Relaxed structures: Fm-3m ZrC(100) on P212121 Ag2GeO3(001)

6 cells of ZrC(100) on 2 of Ag2GeO3(001), with [001] along [100]; the film is strained by −1.1% and −1.8% in the plane and +0.7% along its normal. The learned potential PET-MAD placed the film on the substrate, for up to three pairs of terminations. DFT then relaxed up to 6 Å on each side of the interface, with the rest of the substrate held and the rest of the film rigid, and the same atoms of each slab alone.

The interface (40 Ag, 30 C, 20 Ge, 60 O and 30 Zr atoms), relaxed in r2SCAN+rVV10:
180
Lattice="4.6517 0 0 0 13.8612 0 0 0 50.4" pbc="T T F"
O 1.116 6.432 6.836
O 1.116 13.362 6.836
Ag 2.29 1.195 7.47
Ag 2.29 8.126 7.47
Ag 4.606 2.594 8.231
Ag 4.606 9.525 8.231
O 3.809 4.724 8.332
Ge 0.316 6.095 8.289
O 3.809 11.655 8.332
Ge 0.316 13.026 8.289
O 4.15 0.563 8.947
O 4.15 7.494 8.947
O 2.001 2.812 9.233
O 2.001 9.742 9.233
Ge 2.62 4.372 9.633
Ge 2.62 11.303 9.633
O 1.409 5.653 9.67
O 1.409 12.584 9.67
Ag 2.786 0.801 10.518
Ag 2.786 7.731 10.518
O 3.319 4.382 11.253
O 3.319 11.313 11.253
Ag 0.125 2.71 11.463
Ag 0.125 9.64 11.463
Ag 4.636 6.12 11.903
Ag 4.636 13.051 11.903
O 1.399 0.975 12.116
O 1.399 7.906 12.116
Ag 1.905 4.347 13.017
Ag 1.905 11.278 13.017
Ge 2.22 0.901 13.661
O 3.365 2.278 13.695
Ge 2.22 7.832 13.661
O 3.365 9.209 13.695
O 3.014 6.319 13.92
O 3.014 13.249 13.92
O 0.688 4.077 14.746
O 0.688 11.008 14.746
O 1.039 1.187 14.971
Ge 4.545 2.564 15.005
O 1.039 8.118 14.971
Ge 4.545 9.494 15.005
Ag 4.231 6.049 15.649
Ag 4.231 12.979 15.649
O 3.725 2.49 16.55
O 3.725 9.421 16.55
Ag 2.239 4.202 16.701
Ag 2.239 11.133 16.701
Ag 2.413 0.737 17.21
Ag 2.413 7.667 17.21
O 0.927 5.955 17.36
O 0.927 12.886 17.36
Ag 0.421 2.583 18.261
Ag 0.421 9.514 18.261
O 3.612 4.653 18.939
Ge 0.106 6.029 18.906
O 3.612 11.583 18.939
Ge 0.106 12.96 18.906
O 3.964 0.612 19.165
O 3.964 7.542 19.165
O 1.638 2.853 19.99
O 1.638 9.784 19.99
Ge 2.432 4.367 20.249
O 1.286 5.743 20.215
Ge 2.432 11.297 20.249
O 1.286 12.674 20.215
Ag 2.747 0.882 20.894
Ag 2.747 7.812 20.894
O 3.252 4.44 21.795
O 3.252 11.371 21.795
Ag 0.087 2.728 21.945
Ag 0.087 9.659 21.945
Ag 4.565 6.194 22.454
Ag 4.565 13.124 22.454
O 1.399 0.975 22.604
O 1.399 7.906 22.604
Ag 1.905 4.347 23.505
Ag 1.905 11.278 23.505
Ge 2.22 0.901 24.15
O 3.365 2.278 24.184
Ge 2.22 7.832 24.15
O 3.365 9.209 24.184
O 3.014 6.319 24.409
O 3.014 13.249 24.409
O 0.688 4.077 25.235
O 0.688 11.008 25.235
O 1.039 1.187 25.46
Ge 4.545 2.564 25.494
O 1.039 8.118 25.46
Ge 4.545 9.494 25.494
Ag 4.231 6.049 26.138
Ag 4.231 12.979 26.138
O 3.651 9.438 26.995
O 3.794 2.458 27.073
Ag 2.29 4.165 27.144
Ag 2.135 11.245 27.109
Ag 2.458 0.789 27.672
O 1.049 5.967 27.79
Ag 2.517 7.658 27.782
O 0.846 13.166 27.904
Ag 0.334 9.399 28.648
Ag 0.543 2.513 28.826
O 3.47 11.749 29.172
O 3.809 4.526 29.262
Ge 0.338 5.878 29.382
Ge 4.644 13.077 29.423
O 4.213 7.328 29.932
O 1.895 9.59 30.031
O 3.906 0.636 30.086
Ge 2.357 11.209 30.448
O 1.916 2.702 30.551
O 1.605 5.588 30.619
O 1.124 12.471 30.635
Ge 2.739 4.223 30.688
Ag 2.542 0.186 31.92
Ag 0.166 1.943 31.939
O 3.929 4.365 31.953
Ag 4.446 6.985 32.042
Ag 2.134 8.693 32.015
O 3.038 11.223 32.026
Zr 4.551 4.404 34
Zr 2.312 11.345 34.013
C 2.293 13.662 34.123
Zr 2.266 2.125 34.194
C 4.607 2.093 34.163
C 2.166 4.409 34.199
Zr 2.235 6.69 34.222
C 4.573 6.722 34.175
C 2.264 9.006 34.178
Zr 4.603 9.06 34.206
C 0.061 11.345 34.221
Zr 4.635 13.631 34.177
C 4.609 13.653 36.446
C 2.271 2.099 36.45
Zr 4.595 2.114 36.48
Zr 2.265 4.406 36.484
C 4.569 4.408 36.5
C 2.259 6.716 36.461
Zr 4.583 6.701 36.492
Zr 2.275 9.048 36.491
C 4.598 9.031 36.459
C 2.3 11.344 36.5
Zr 4.606 11.346 36.482
Zr 2.286 13.636 36.482
Zr 2.272 2.1 38.846
C 4.598 2.1 38.846
C 2.272 4.41 38.846
Zr 4.598 4.41 38.846
Zr 2.272 6.72 38.846
C 4.598 6.72 38.846
C 2.272 9.03 38.846
Zr 4.598 9.03 38.846
Zr 2.272 11.34 38.846
C 4.598 11.34 38.846
C 2.272 13.651 38.846
Zr 4.598 13.651 38.846
C 2.269 2.099 41.218
Zr 4.596 2.101 41.178
Zr 2.27 4.411 41.178
C 4.595 4.409 41.218
C 2.269 6.719 41.218
Zr 4.596 6.721 41.178
Zr 2.27 9.031 41.178
C 4.595 9.03 41.218
C 2.269 11.34 41.218
Zr 4.596 11.342 41.178
Zr 2.27 13.652 41.178
C 4.595 13.65 41.218
Zr 2.269 2.099 43.489
Zr 4.595 4.409 43.489
Zr 2.269 6.719 43.489
Zr 4.595 9.03 43.489
Zr 2.269 11.34 43.489
Zr 4.595 13.65 43.489
C 4.598 2.098 43.568
C 2.272 4.408 43.568
C 4.598 6.719 43.568
C 2.272 9.029 43.568
C 4.598 11.339 43.568
C 2.272 13.649 43.568

The strained slab of Fm-3m ZrC(100) alone (30 C and 30 Zr atoms), relaxed in r2SCAN+rVV10:
60
Lattice="4.6517 0 0 0 13.8612 0 0 0 23.04" pbc="T T F"
C 4.606 2.095 6.804
C 2.281 4.405 6.804
C 4.606 6.715 6.804
C 2.28 9.026 6.804
C 4.606 11.336 6.804
C 2.281 13.646 6.804
Zr 2.28 2.095 6.868
Zr 4.605 4.406 6.868
Zr 2.28 6.716 6.868
Zr 4.605 9.026 6.868
Zr 2.28 11.336 6.868
Zr 4.605 13.646 6.868
C 2.28 2.096 9.133
C 4.606 4.406 9.133
C 2.28 6.716 9.133
C 4.606 9.026 9.133
C 2.28 11.336 9.133
C 4.606 13.647 9.133
Zr 4.606 2.096 9.173
Zr 2.28 4.406 9.173
Zr 4.606 6.716 9.173
Zr 2.28 9.026 9.173
Zr 4.606 11.336 9.173
Zr 2.28 13.647 9.173
Zr 2.28 2.096 11.521
C 4.606 2.096 11.521
C 2.28 4.406 11.521
Zr 4.606 4.406 11.521
Zr 2.28 6.716 11.521
C 4.606 6.716 11.521
C 2.28 9.026 11.521
Zr 4.606 9.026 11.521
Zr 2.28 11.337 11.521
C 4.606 11.337 11.521
C 2.28 13.647 11.521
Zr 4.606 13.647 11.521
C 2.277 2.095 13.893
Zr 4.604 2.097 13.853
Zr 2.278 4.407 13.853
C 4.603 4.405 13.893
C 2.277 6.716 13.893
Zr 4.604 6.717 13.853
Zr 2.278 9.028 13.853
C 4.603 9.026 13.893
C 2.277 11.336 13.893
Zr 4.604 11.338 13.853
Zr 2.278 13.648 13.853
C 4.603 13.646 13.893
Zr 2.277 2.095 16.164
C 4.606 2.094 16.243
C 2.28 4.405 16.243
Zr 4.603 4.405 16.164
Zr 2.277 6.715 16.164
C 4.606 6.715 16.243
C 2.28 9.025 16.243
Zr 4.603 9.026 16.164
Zr 2.277 11.336 16.164
C 4.606 11.335 16.243
C 2.28 13.645 16.243
Zr 4.603 13.646 16.164
